Relaxed structures: amorphous Si0.9Dy0.1O1.95 on 4H-SiC

The learned potential PET-MAD made the insulator by melting and quenching. DFT then relaxed each cell, the stacks only partly.

A periodic stack with two interfaces, and hydrogen caps where the channel is cut (C120Dy4H24O82Si152), relaxed in r2SCAN:
382
Lattice="9.2284 5.328 0 -9.2284 5.328 0 0 0 45.8431" pbc="T T T"
Si 1.535 2.679 0.029
Si -6.096 5.377 0.039
Si -3.102 5.357 0.005
Si 6.109 5.383 0.018
Si -0.019 5.325 0.113
Si 1.516 7.953 0.067
Si 3.047 5.347 0.154
C 7.687 4.456 0.508
C 0.008 1.75 0.591
C -3.118 1.818 0.596
C 3.097 1.828 0.592
C -7.664 4.436 0.571
C -1.551 4.418 0.595
C -3.089 7.147 0.565
C 1.515 4.433 0.705
C -4.613 4.469 0.682
C 4.604 4.473 0.658
C -0.033 7.11 0.663
C 3.089 7.141 0.653
Si -3.088 1.787 2.501
Si -0.001 1.767 2.498
Si 3.088 1.787 2.503
Si -7.686 4.437 2.501
Si -4.613 4.441 2.533
Si -1.541 4.432 2.506
Si 4.616 4.44 2.534
Si -3.079 7.116 2.477
Si -0.014 7.106 2.527
Si 3.086 7.116 2.532
Si -1.536 9.767 2.464
Si 1.531 4.433 2.558
C -1.538 0.888 3.142
C 1.538 0.888 3.142
C -6.152 3.552 3.142
C -3.076 3.552 3.142
C 0 3.552 3.142
C 3.076 3.552 3.142
C 6.152 3.552 3.142
C -4.614 6.216 3.142
C -1.538 6.216 3.142
C 1.538 6.216 3.142
C 4.614 6.216 3.142
C 0 8.88 3.142
Si -1.538 0.888 5.036
Si 1.538 0.888 5.036
Si -6.152 3.552 5.036
Si -3.076 3.552 5.036
Si 0 3.552 5.036
Si 3.076 3.552 5.036
Si 6.152 3.552 5.036
Si -4.614 6.216 5.036
Si -1.538 6.216 5.036
Si 1.538 6.216 5.036
Si 4.614 6.216 5.036
Si 0 8.88 5.036
C -3.076 1.776 5.666
C 0 1.776 5.666
C 3.076 1.776 5.666
C -7.69 4.44 5.666
C -4.614 4.44 5.666
C -1.538 4.44 5.666
C 1.538 4.44 5.666
C 4.614 4.44 5.666
C 7.69 4.44 5.666
C -3.076 7.104 5.666
C 0 7.104 5.666
C 3.076 7.104 5.666
Si -3.076 1.776 7.554
Si 0 1.776 7.554
Si 3.076 1.776 7.554
Si -7.69 4.44 7.554
Si -4.614 4.44 7.554
Si -1.538 4.44 7.554
Si 1.538 4.44 7.554
Si 4.614 4.44 7.554
Si 7.69 4.44 7.554
Si -3.076 7.104 7.554
Si 0 7.104 7.554
Si 3.076 7.104 7.554
C 0 0 8.178
C -4.614 2.664 8.178
C -1.538 2.664 8.178
C 1.538 2.664 8.178
C 4.614 2.664 8.178
C -6.152 5.328 8.178
C -3.076 5.328 8.178
C 0 5.328 8.178
C 3.076 5.328 8.178
C 6.152 5.328 8.178
C -1.538 7.992 8.178
C 1.538 7.992 8.178
Si 0 0 10.071
Si -4.614 2.664 10.071
Si -1.538 2.664 10.071
Si 1.538 2.664 10.071
Si 4.614 2.664 10.071
Si -6.152 5.328 10.071
Si -3.076 5.328 10.071
Si 0 5.328 10.071
Si 3.076 5.328 10.071
Si 6.152 5.328 10.071
Si -1.538 7.992 10.071
Si 1.538 7.992 10.071
C -3.076 1.776 10.702
C 0 1.776 10.702
C 3.076 1.776 10.702
C -7.69 4.44 10.702
C -4.614 4.44 10.702
C -1.538 4.44 10.702
C 1.538 4.44 10.702
C 4.614 4.44 10.702
C 7.69 4.44 10.702
C -3.076 7.104 10.702
C 0 7.104 10.702
C 3.076 7.104 10.702
H -3.076 1.776 11.772
H 0 1.776 11.772
H 3.076 1.776 11.772
H -7.69 4.44 11.772
H -4.614 4.44 11.772
H -1.538 4.44 11.772
H 1.538 4.44 11.772
H 4.614 4.44 11.772
H 7.69 4.44 11.772
H -3.076 7.104 11.772
H 0 7.104 11.772
H 3.076 7.104 11.772
H -3.076 1.776 15.632
H 0 1.776 15.632
H 3.076 1.776 15.632
H -7.69 4.44 15.632
H -4.614 4.44 15.632
H -1.538 4.44 15.632
H 1.538 4.44 15.632
H 4.614 4.44 15.632
H 7.69 4.44 15.632
H -3.076 7.104 15.632
H 0 7.104 15.632
H 3.076 7.104 15.632
C -3.076 1.776 16.702
C 0 1.776 16.702
C 3.076 1.776 16.702
C -7.69 4.44 16.702
C -4.614 4.44 16.702
C -1.538 4.44 16.702
C 1.538 4.44 16.702
C 4.614 4.44 16.702
C 7.69 4.44 16.702
C -3.076 7.104 16.702
C 0 7.104 16.702
C 3.076 7.104 16.702
Si 0 0 17.333
Si -4.614 2.664 17.333
Si -1.538 2.664 17.333
Si 1.538 2.664 17.333
Si 4.614 2.664 17.333
Si -6.152 5.328 17.333
Si -3.076 5.328 17.333
Si 0 5.328 17.333
Si 3.076 5.328 17.333
Si 6.152 5.328 17.333
Si -1.538 7.992 17.333
Si 1.538 7.992 17.333
C 0 0 19.227
C -4.614 2.664 19.227
C -1.538 2.664 19.227
C 1.538 2.664 19.227
C 4.614 2.664 19.227
C -6.152 5.328 19.227
C -3.076 5.328 19.227
C 0 5.328 19.227
C 3.076 5.328 19.227
C 6.152 5.328 19.227
C -1.538 7.992 19.227
C 1.538 7.992 19.227
Si -3.076 1.776 19.85
Si 0 1.776 19.85
Si 3.076 1.776 19.85
Si -7.69 4.44 19.85
Si -4.614 4.44 19.85
Si -1.538 4.44 19.85
Si 1.538 4.44 19.85
Si 4.614 4.44 19.85
Si 7.69 4.44 19.85
Si -3.076 7.104 19.85
Si 0 7.104 19.85
Si 3.076 7.104 19.85
C -3.076 1.776 21.738
C 0 1.776 21.738
C 3.076 1.776 21.738
C -7.69 4.44 21.738
C -4.614 4.44 21.738
C -1.538 4.44 21.738
C 1.538 4.44 21.738
C 4.614 4.44 21.738
C 7.69 4.44 21.738
C -3.076 7.104 21.738
C 0 7.104 21.738
C 3.076 7.104 21.738
Si -1.538 0.888 22.369
Si 1.538 0.888 22.369
Si -6.152 3.552 22.369
Si -3.076 3.552 22.369
Si 0 3.552 22.369
Si 3.076 3.552 22.369
Si 6.152 3.552 22.369
Si -4.614 6.216 22.369
Si -1.538 6.216 22.369
Si 1.538 6.216 22.369
Si 4.614 6.216 22.369
Si 0 8.88 22.369
C -1.538 0.888 24.262
C 1.538 0.888 24.262
C -6.152 3.552 24.262
C -3.076 3.552 24.262
C 0 3.552 24.262
C 3.076 3.552 24.262
C 6.152 3.552 24.262
C -4.614 6.216 24.262
C -1.538 6.216 24.262
C 1.538 6.216 24.262
C 4.614 6.216 24.262
C 0 8.88 24.262
Si 0.007 1.775 24.891
Si -4.614 4.442 24.858
Si -1.536 4.427 24.888
Si 1.541 4.434 24.912
Si 4.602 4.447 24.92
Si -7.688 4.45 24.887
Si -6.152 7.096 24.942
Si -3.067 7.12 24.897
Si -0.007 7.081 24.916
Si 3.08 7.1 24.865
Si 6.148 7.099 24.867
Si -1.537 9.746 24.907
C -4.594 4.446 26.696
C 3.082 7.114 26.712
C 6.134 7.073 26.722
C 0.016 1.765 26.765
C -1.547 4.391 26.786
C 1.552 4.405 26.813
C -7.689 4.455 26.772
C 0.005 7.02 26.841
C -3.047 7.136 26.784
C -1.532 9.704 26.803
C 4.574 4.458 26.863
C -6.139 7.075 26.916
Si -4.605 2.683 27.334
Si -3.078 5.337 27.279
Si 1.546 7.997 27.282
Si -1.566 2.593 27.355
Si 6.154 5.313 27.371
Si -4.583 8 27.443
Si -0.006 10.641 27.38
Si 1.527 2.642 27.492
Si -6.102 5.246 27.466
Si -0.003 5.194 27.474
Si 3.014 5.403 27.461
Si -1.477 7.928 27.55
O -4.63 2.818 28.92
O -3.019 5.557 28.872
O 1.596 8.092 28.881
O -1.584 2.304 28.977
O 6.329 5.389 29.003
O 9.012 5.389 29.013
O -0.042 4.812 29.108
O -5.93 4.983 29.064
O 2.729 5.698 29.091
O -4.407 8.103 29.073
O 1.398 2.716 29.154
O -1.301 7.78 29.242
Si 7.665 6.104 29.604
Si 2.13 6.993 29.941
Si 0.548 3.686 30.181
Si -5.342 3.809 30.155
Si -3.02 5.428 30.43
Si 4.975 2.936 30.642
Si -0.763 7.188 30.714
O -3.781 4.096 30.796
O 0.776 6.763 30.785
O 3.193 7.784 30.819
O -1.62 5.825 31.055
O -0.508 2.961 31.185
O 6.198 3.806 31.205
O 7.693 6.009 31.205
O -4.093 6.601 31.157
O 3.703 3.568 31.309
O 1.412 4.294 31.404
O -6.007 4.766 31.476
O -1.011 8.074 32.069
Si -1.216 1.932 32.198
Si 2.725 4.375 32.311
Si -4.994 5.566 32.362
O 2.809 5.954 32.607
O -2.63 2.532 32.665
Si -2.296 8.871 32.659
O -3.83 4.873 33.272
O -5.704 6.62 33.314
O -3.523 8.126 33.445
O -0.381 1.416 33.509
Si -3.659 3.292 33.633
O 4.072 8.038 33.564
O 7.441 4.622 33.75
O 3.087 3.698 33.754
Si 2.895 6.979 33.849
Si 4.211 2.559 34.046
O 1.51 7.75 34.287
Si 8.467 5.576 34.618
O -3.044 3.11 35.102
O 3.346 6.052 35.095
O 0.543 10.038 35.135
O -4.762 7.571 35.589
Si 1.138 8.522 35.701
O -1.638 0.994 35.846
Si -2.746 2.131 36.342
Si 3.477 6.607 36.6
O 2.559 8.005 36.605
O -3.509 5.311 36.699
Si -4.458 6.619 36.84
O 0.028 8.199 36.803
O 5.071 6.838 36.884
O -5.872 6.078 37.362
O 3.034 5.336 37.543
O -2.284 3.142 37.565
O -3.665 7.533 37.906
Si -2.795 4.635 37.998
O -1.602 5.615 38.49
O 2.392 2.809 38.596
O -8.093 5.531 38.572
Si -6.805 6.449 38.636
Si 3.119 4.267 38.762
Dy 0.033 8.991 38.768
O 4.629 4.049 39.348
O -3.804 4.635 39.315
Si -3.463 8.231 39.331
O -1.998 8.8 39.62
O -0.211 4.016 39.786
Si -0.684 5.615 39.836
O 0.125 7.01 39.879
O 2.479 5.129 39.985
O -5.954 6.023 39.994
O -0.673 1.233 40.416
Si -4.469 5.614 40.437
O -3.662 7.075 40.54
Si -0.784 2.786 40.667
O -1.457 5.679 41.301
O -2.252 2.854 41.42
Si 2.755 4.919 41.532
Dy -1.454 7.869 41.796
O -0.073 9.587 41.762
O 2.624 3.344 41.911
O -4.451 4.867 41.935
O 0.072 3.081 42.139
O 1.568 0.973 42.241
O 6.401 4.181 42.186
O 4.177 5.265 42.217
O 1.599 5.89 42.177
Dy 7.593 6.104 42.353
O 2.433 9.228 42.552
Si 1.493 2.507 42.666
Si -8.122 4.819 42.685
Dy -1.802 4.327 42.972
Si -5.355 4.326 43.211
Si 5.166 4.395 43.188
Si 1.5 6.117 43.743
O -4.789 3.05 44.117
O 4.673 3.128 44.114
O -9.014 5.205 44.09
O -1.466 7.857 44.07
O -1.583 2.433 44.178
O 1.558 2.725 44.249
O 5.883 5.483 44.217
O -3.163 5.29 44.253
O 0.122 5.342 44.264
O -5.892 5.465 44.258
O 1.447 7.638 44.28
O 2.805 5.395 44.379
Si -1.538 7.97 45.673
Si -1.548 2.608 45.796
Si -4.648 2.758 45.785
Si 4.63 2.752 45.762
Si -9.186 5.306 45.763

A periodic stack with two interfaces, and hydrogen caps where the channel is cut (C120Dy4H24O82Si152), relaxed in r2SCAN:
382
Lattice="9.2284 5.328 0 -9.2284 5.328 0 0 0 45.7958" pbc="T T T"
Si -3.103 5.334 0.009
Si -0.031 5.36 0.01
Si -1.549 7.994 0.029
Si 1.501 7.983 0.022
Si -4.628 2.682 0.075
Si -1.575 2.672 0.102
Si -6.146 5.321 0.054
C 1.506 4.418 0.548
C 4.6 4.432 0.521
C -0.031 1.77 0.645
C 3.031 1.788 0.616
C -1.555 4.461 0.618
C 7.67 4.462 0.558
C -3.087 7.112 0.635
C 3.053 7.087 0.581
C 1.532 9.763 0.609
C -4.622 4.443 0.685
C -0.02 7.114 0.7
C 6.123 7.113 0.721
Si -0.001 1.773 2.519
Si 3.064 1.782 2.503
Si -4.612 4.44 2.54
Si -1.543 4.448 2.517
Si 1.534 4.431 2.482
Si 4.612 4.437 2.475
Si 7.687 4.447 2.49
Si -3.076 7.104 2.515
Si -0.003 7.104 2.542
Si 3.071 7.097 2.5
Si 1.537 9.766 2.51
Si 6.148 7.102 2.554
C -1.538 0.888 3.142
C 1.538 0.888 3.142
C -6.152 3.552 3.142
C -3.076 3.552 3.142
C 0 3.552 3.142
C 3.076 3.552 3.142
C 6.152 3.552 3.142
C -4.614 6.216 3.142
C -1.538 6.216 3.142
C 1.538 6.216 3.142
C 4.614 6.216 3.142
C 0 8.88 3.142
Si -1.538 0.888 5.036
Si 1.538 0.888 5.036
Si -6.152 3.552 5.036
Si -3.076 3.552 5.036
Si 0 3.552 5.036
Si 3.076 3.552 5.036
Si 6.152 3.552 5.036
Si -4.614 6.216 5.036
Si -1.538 6.216 5.036
Si 1.538 6.216 5.036
Si 4.614 6.216 5.036
Si 0 8.88 5.036
C -3.076 1.776 5.666
C 0 1.776 5.666
C 3.076 1.776 5.666
C -7.69 4.44 5.666
C -4.614 4.44 5.666
C -1.538 4.44 5.666
C 1.538 4.44 5.666
C 4.614 4.44 5.666
C 7.69 4.44 5.666
C -3.076 7.104 5.666
C 0 7.104 5.666
C 3.076 7.104 5.666
Si -3.076 1.776 7.554
Si 0 1.776 7.554
Si 3.076 1.776 7.554
Si -7.69 4.44 7.554
Si -4.614 4.44 7.554
Si -1.538 4.44 7.554
Si 1.538 4.44 7.554
Si 4.614 4.44 7.554
Si 7.69 4.44 7.554
Si -3.076 7.104 7.554
Si 0 7.104 7.554
Si 3.076 7.104 7.554
C 0 0 8.178
C -4.614 2.664 8.178
C -1.538 2.664 8.178
C 1.538 2.664 8.178
C 4.614 2.664 8.178
C -6.152 5.328 8.178
C -3.076 5.328 8.178
C 0 5.328 8.178
C 3.076 5.328 8.178
C 6.152 5.328 8.178
C -1.538 7.992 8.178
C 1.538 7.992 8.178
Si 0 0 10.071
Si -4.614 2.664 10.071
Si -1.538 2.664 10.071
Si 1.538 2.664 10.071
Si 4.614 2.664 10.071
Si -6.152 5.328 10.071
Si -3.076 5.328 10.071
Si 0 5.328 10.071
Si 3.076 5.328 10.071
Si 6.152 5.328 10.071
Si -1.538 7.992 10.071
Si 1.538 7.992 10.071
C -3.076 1.776 10.702
C 0 1.776 10.702
C 3.076 1.776 10.702
C -7.69 4.44 10.702
C -4.614 4.44 10.702
C -1.538 4.44 10.702
C 1.538 4.44 10.702
C 4.614 4.44 10.702
C 7.69 4.44 10.702
C -3.076 7.104 10.702
C 0 7.104 10.702
C 3.076 7.104 10.702
H -3.076 1.776 11.772
H 0 1.776 11.772
H 3.076 1.776 11.772
H -7.69 4.44 11.772
H -4.614 4.44 11.772
H -1.538 4.44 11.772
H 1.538 4.44 11.772
H 4.614 4.44 11.772
H 7.69 4.44 11.772
H -3.076 7.104 11.772
H 0 7.104 11.772
H 3.076 7.104 11.772
H -3.076 1.776 15.632
H 0 1.776 15.632
H 3.076 1.776 15.632
H -7.69 4.44 15.632
H -4.614 4.44 15.632
H -1.538 4.44 15.632
H 1.538 4.44 15.632
H 4.614 4.44 15.632
H 7.69 4.44 15.632
H -3.076 7.104 15.632
H 0 7.104 15.632
H 3.076 7.104 15.632
C -3.076 1.776 16.702
C 0 1.776 16.702
C 3.076 1.776 16.702
C -7.69 4.44 16.702
C -4.614 4.44 16.702
C -1.538 4.44 16.702
C 1.538 4.44 16.702
C 4.614 4.44 16.702
C 7.69 4.44 16.702
C -3.076 7.104 16.702
C 0 7.104 16.702
C 3.076 7.104 16.702
Si 0 0 17.333
Si -4.614 2.664 17.333
Si -1.538 2.664 17.333
Si 1.538 2.664 17.333
Si 4.614 2.664 17.333
Si -6.152 5.328 17.333
Si -3.076 5.328 17.333
Si 0 5.328 17.333
Si 3.076 5.328 17.333
Si 6.152 5.328 17.333
Si -1.538 7.992 17.333
Si 1.538 7.992 17.333
C 0 0 19.227
C -4.614 2.664 19.227
C -1.538 2.664 19.227
C 1.538 2.664 19.227
C 4.614 2.664 19.227
C -6.152 5.328 19.227
C -3.076 5.328 19.227
C 0 5.328 19.227
C 3.076 5.328 19.227
C 6.152 5.328 19.227
C -1.538 7.992 19.227
C 1.538 7.992 19.227
Si -3.076 1.776 19.85
Si 0 1.776 19.85
Si 3.076 1.776 19.85
Si -7.69 4.44 19.85
Si -4.614 4.44 19.85
Si -1.538 4.44 19.85
Si 1.538 4.44 19.85
Si 4.614 4.44 19.85
Si 7.69 4.44 19.85
Si -3.076 7.104 19.85
Si 0 7.104 19.85
Si 3.076 7.104 19.85
C -3.076 1.776 21.738
C 0 1.776 21.738
C 3.076 1.776 21.738
C -7.69 4.44 21.738
C -4.614 4.44 21.738
C -1.538 4.44 21.738
C 1.538 4.44 21.738
C 4.614 4.44 21.738
C 7.69 4.44 21.738
C -3.076 7.104 21.738
C 0 7.104 21.738
C 3.076 7.104 21.738
Si -1.538 0.888 22.369
Si 1.538 0.888 22.369
Si -6.152 3.552 22.369
Si -3.076 3.552 22.369
Si 0 3.552 22.369
Si 3.076 3.552 22.369
Si 6.152 3.552 22.369
Si -4.614 6.216 22.369
Si -1.538 6.216 22.369
Si 1.538 6.216 22.369
Si 4.614 6.216 22.369
Si 0 8.88 22.369
C -1.538 0.888 24.262
C 1.538 0.888 24.262
C -6.152 3.552 24.262
C -3.076 3.552 24.262
C 0 3.552 24.262
C 3.076 3.552 24.262
C 6.152 3.552 24.262
C -4.614 6.216 24.262
C -1.538 6.216 24.262
C 1.538 6.216 24.262
C 4.614 6.216 24.262
C 0 8.88 24.262
Si 3.077 1.776 24.845
Si -3.067 1.78 24.908
Si 0.005 1.773 24.891
Si -4.617 4.432 24.872
Si -1.531 4.435 24.887
Si 1.537 4.438 24.902
Si 4.622 4.444 24.912
Si -3.072 7.107 24.893
Si -0.001 7.1 24.932
Si 3.074 7.105 24.868
Si -1.539 9.763 24.91
Si 1.545 9.758 24.875
C -6.135 7.103 26.681
C 3.077 7.094 26.724
C 1.569 9.735 26.741
C -3.043 1.792 26.823
C 0.029 1.761 26.772
C -4.616 4.419 26.752
C -1.522 4.427 26.764
C 1.545 4.431 26.814
C 4.646 4.451 26.841
C -3.065 7.099 26.794
C -1.528 9.754 26.805
C 0 7.088 26.908
Si -6.147 5.334 27.314
Si -3.078 5.297 27.326
Si 1.577 2.635 27.363
Si -1.474 2.66 27.427
Si -9.182 5.301 27.391
Si 3.084 5.336 27.389
Si -4.62 7.977 27.358
Si 1.571 7.99 27.413
Si 4.611 7.975 27.369
Si -0.008 5.274 27.48
Si 6.209 5.356 27.475
Si -1.558 7.997 27.481
O -3.121 5.205 28.925
O -6.168 5.561 28.941
O 1.802 2.558 29.007
O 3.048 5.575 29.024
O -4.801 7.846 28.995
O 4.402 7.861 29.002
O 0.213 10.528 28.951
O -1.245 2.726 29.065
O -0.089 5.053 29.127
O 6.338 5.505 29.084
O 1.776 7.924 29.117
O -1.653 8.013 29.149
Si -6.126 7.077 29.582
Si 3.123 7.08 29.65
Si -0.675 3.851 30.097
Si -3.216 5.135 30.514
Si 6.646 5.449 30.696
Si -2.265 7.953 30.666
Dy 0.525 9.627 30.793
O -1.929 4.324 31.015
O -4.614 4.545 31
O 6.119 3.922 31.063
O -3.083 6.651 31.057
O 8.122 5.55 31.242
O -6.023 6.849 31.158
O 0.363 3.44 31.282
O 3.163 6.977 31.252
O 5.716 6.58 31.394
O -0.853 7.893 31.589
Si -5.702 5.392 31.879
O -7.06 4.62 32.054
O 0.628 5.853 32.294
Si 4.402 6.734 32.292
Si 0.854 4.261 32.589
O 2.392 3.878 32.802
Si -0.327 7.015 32.885
O -4.849 5.654 33.222
O 4.335 5.444 33.259
O 4.386 7.977 33.311
O -1.562 6.318 33.647
O 4.582 2.799 33.782
Si 3.649 4.098 33.777
O 0.466 8.052 33.849
O 0.159 3.974 34.046
O -2.93 4.125 34.277
Si -4.837 6.674 34.455
Si -4.232 3.254 34.658
Si -2.302 5.501 34.824
O 3.268 4.238 35.341
O 6.809 4.693 35.343
O -6.175 6.376 35.283
O 1.121 6.111 35.36
O -3.495 6.443 35.398
O -5.281 4.076 35.543
Si 0.271 4.733 35.484
Si 0.679 7.702 35.456
O 5.625 7.368 35.61
O -8.317 5.517 35.911
Si -6.719 4.929 35.991
O -1.261 4.998 35.985
Si 6.522 6.066 36.005
O -0.707 7.688 36.216
O 1.815 8.593 36.238
O 1.018 3.86 36.62
O -1.346 1.494 36.672
Si 2.625 3.989 36.784
Si -0.005 0.582 37.184
Dy -2.124 8.727 37.264
O 5.749 5.611 37.437
O 3.197 2.686 37.552
O -6.354 5.268 37.632
O 3.031 5.318 37.626
O -0.559 9.964 37.971
Dy -2.753 2.759 38.15
O 0.896 1.518 38.191
Si 4.382 5.82 38.331
Si -6.716 6.748 38.327
O 4.341 7.426 38.554
O -2.786 4.753 38.802
Dy 2.382 8.503 38.767
O -2.14 7.369 39.013
Si -1.882 5.887 39.367
O 4.683 4.876 39.583
O -1.85 1.834 39.721
O 1.377 6.945 39.728
O -6.169 6.808 39.829
O -0.655 5.384 40.246
O -6.341 4.302 40.436
Si 0.649 6.184 40.906
Si -6.168 5.745 41.084
Si -1.91 1.353 41.236
Si 4.972 5.023 41.169
O 6.571 5.199 41.332
O 1.592 5.137 41.739
O 4.029 6.246 41.793
O -4.777 5.975 41.947
O -0.518 1.456 42.035
O 4.056 3.901 41.96
O -0.034 7.176 42.001
O -2.955 2.294 42.065
O -7.356 6.131 42.097
Si 3.035 5.114 42.483
Si 0.692 1.225 43.088
Si -4.648 6.117 43.546
Si -3.117 2.01 43.629
Si -0.055 7.153 43.597
O 0.158 0.094 44.139
O 1.258 2.445 44.067
O 2.941 5.237 44.079
O 6.1 5.754 44.14
O -4.639 7.648 44.146
O -4.459 2.685 44.238
O -5.937 5.364 44.23
O -3.298 5.416 44.163
O -0.084 5.616 44.181
O -1.371 7.915 44.187
O 1.292 7.875 44.188
O -1.762 2.655 44.281
Si 1.466 2.623 45.716
Si 3.038 5.306 45.713
Si 0.005 0.012 45.769
Si 6.132 5.391 45.761
Si -4.636 7.951 45.768
